Relaxed surfaces of LaBi3Te6 (R3m)

Miller indices refer to the conventional cell with roughly a = 4.4 Å, c = 63.2 Å. A slab's termination, or an adsorbate's site, needn't be the most stable one. Unless it was free, the lattice is the bulk crystal's, which may come from another functional.

A (0001) slab (3 Bi, 1 La and 6 Te atoms), relaxed in r2SCAN+rVV10 with the first 4 atoms held:
10
Lattice="4.45 0 0 -2.225 3.8538 0 0 0 33.721" pbc="T T F"
Bi 0 0 13.56
Te 0 2.569 15.229
Te 2.225 1.285 18.301
La 0 0 20.036
Te 0 0 7.845
Bi 0 2.569 9.526
Te 2.225 1.285 11.543
Te 0 2.569 22.17
Bi 2.225 1.285 24.23
Te 0 0 25.888

A (11-20) slab (15 Bi, 5 La and 30 Te atoms), relaxed in r2SCAN+rVV10 with the first 10 atoms held:
50
Lattice="7.7075 0 0 2.5692 20.9629 0 0 0 24.5399" pbc="T T F"
Te 7.708 0.108 12.27
La 2.569 1.843 12.27
Te 5.138 3.951 12.27
Bi 7.708 6.049 12.27
Te 2.569 7.708 12.27
Te 5.138 10.59 12.27
Bi 7.708 12.291 12.27
Te 2.569 14.269 12.27
Bi 5.138 16.33 12.27
Te 7.708 17.999 12.27
Te 7.69 0.674 7.287
La 2.685 1.907 7.709
Te 5.136 10.658 7.835
Te 5.046 4.005 7.852
Te 2.556 7.667 7.894
Te 2.547 14.268 7.901
Te 7.739 17.9 7.857
Bi 7.91 6.047 8.133
Bi 7.569 12.269 8.067
Bi 5.322 16.382 8.059
La 6.446 1.82 9.854
Te 1.319 3.92 9.931
Bi 3.768 12.309 9.896
Te 6.396 14.302 9.948
Te 3.754 0.168 9.954
Bi 3.917 5.995 9.955
Bi 9.096 16.265 9.956
Te 6.431 7.708 10.112
Te 8.927 10.598 10.093
Te 3.885 18.022 10.082
Te 6.431 7.708 14.428
Te 8.927 10.598 14.446
Te 3.885 18.022 14.458
Te 3.754 0.168 14.586
Te 1.319 3.92 14.608
Bi 3.917 5.995 14.585
Bi 3.768 12.309 14.644
Te 6.396 14.302 14.592
Bi 9.096 16.265 14.584
La 6.446 1.82 14.685
Bi 7.91 6.047 16.407
Bi 7.569 12.269 16.473
Bi 5.322 16.382 16.481
Te 2.556 7.667 16.645
Te 2.547 14.268 16.639
Te 5.046 4.005 16.688
Te 5.136 10.658 16.705
Te 7.739 17.9 16.683
La 2.685 1.907 16.831
Te 7.69 0.674 17.253

A (0001) slab (3 Bi, 1 La and 6 Te atoms), relaxed in r2SCAN+rVV10 with the first 4 atoms held:
10
Lattice="4.45 0 0 -2.225 3.8538 0 0 0 33.531" pbc="T T F"
Bi 0 0 13.761
Te 0 2.569 15.42
Te 2.225 1.285 18.302
Bi 0 0 20.003
Te 0 0 7.855
La 0 2.569 9.554
Te 2.225 1.285 11.708
Te 0 2.569 22.006
Bi 2.225 1.285 24.031
Te 0 0 25.707

A (1 0 -1 10) slab (12 Bi, 4 La and 24 Te atoms), relaxed in r2SCAN+rVV10 with the first 20 atoms held:
40
Lattice="4.45 0 0 0 24.5858 0 0 0 26.0076" pbc="T T F"
Te 2.225 2.106 11.106
Te 0 14.399 11.106
La 0 4.256 11.295
Te 2.225 6.725 11.289
Bi 0 9.185 11.288
Bi 2.225 16.521 11.312
Te 0 18.878 11.374
Bi 2.225 21.307 11.393
Te 2.225 11.27 11.516
Te 0 23.401 11.616
Te 0 4.119 14.392
Te 2.225 16.412 14.392
La 2.225 6.27 14.581
Te 0 8.738 14.575
Bi 2.225 11.199 14.574
Bi 0 18.534 14.598
Te 2.225 20.891 14.66
Bi 0 23.32 14.679
Te 0 13.284 14.802
Te 2.225 0.829 14.902
Te 0 0.118 7.337
Te 2.225 12.402 7.794
La 2.225 2.038 7.962
Te 0 4.652 8
Bi 0 14.333 8.133
Te 2.225 16.916 8.128
Te 0 9.134 8.315
Bi 2.225 6.96 8.359
Bi 0 19.134 8.435
Te 2.225 21.366 8.47
Te 0 18.459 17.533
Bi 2.225 20.724 17.595
Te 2.225 6.365 17.698
La 0 8.563 17.764
Te 2.225 10.827 17.844
Bi 0 13.484 17.798
Bi 2.225 0.909 17.884
Te 0 22.869 17.882
Te 2.225 15.405 18.01
Te 0 2.808 18.183

A (10-17) slab (9 Bi, 3 La and 18 Te atoms), relaxed in r2SCAN+rVV10 with the first 12 atoms held:
30
Lattice="4.45 0 0 -2.225 22.8101 0 0 0 26.2955" pbc="T T F"
Te 2.225 1.619 11.362
Te 2.225 21.099 11.392
La 0 3.72 11.858
Te 2.225 6.163 12.208
Bi 0 8.598 12.561
Te 2.225 10.629 13.088
Te 0 13.783 13.132
Bi 2.225 15.854 13.642
Te 0 18.177 14.043
Bi 2.225 20.578 14.411
Te 0 3.138 14.903
Te 0 22.618 14.934
Te 2.226 22.772 7.72
La 2.226 1.927 8.277
Te 0 4.503 8.64
Bi 2.225 6.779 9.309
Te 0 8.903 9.527
Te 2.225 12.277 9.593
Bi 0 14.148 10.195
Te 2.224 16.737 10.624
Bi 0 18.968 11.087
La 2.225 5.254 15.431
Te -0.002 7.523 15.623
Bi 2.225 10.234 16.069
Te 0 12.053 16.686
Te 2.226 15.339 16.651
Bi 0.001 17.478 16.997
Te 2.227 19.656 17.442
Bi 0.001 22.234 17.882
Te 0.002 1.244 18.534
